Relaxed crystal structures

AgZnGaS3 (Cc), relaxed in r2SCAN:
{"group": "Cc", "cell": {"a": 6.696, "b": 11.87, "c": 6.579, "beta": 106.83}, "sites": [["Ga", "4a", 0, 0.0846, 0], ["Ag", "4a", -0.0116, 0.4168, 0.0106], ["Zn", "4a", -0.0202, 0.753, -0.0153], ["S", "4a", 0.3467, 0.0981, 0.1073], ["S", "4a", 0.3849, 0.4219, 0.1303], ["S", "4a", 0.3462, 0.7332, 0.1159]]}

AgZnGaS3 (C222), relaxed in r2SCAN:
{"group": "C222", "cell": {"a": 5.462, "b": 15.963, "c": 5.732}, "sites": [["Zn", "2a", 0, 0, 0], ["Zn", "2c", 0.5, 0, 0.5], ["Ag", "4g", 0, 0.33, 0], ["Ga", "4h", 0, 0.1633, 0.5], ["S", "8l", 0.2362, 0.0805, 0.26], ["S", "4k", 0.25, 0.25, 0.7114]]}
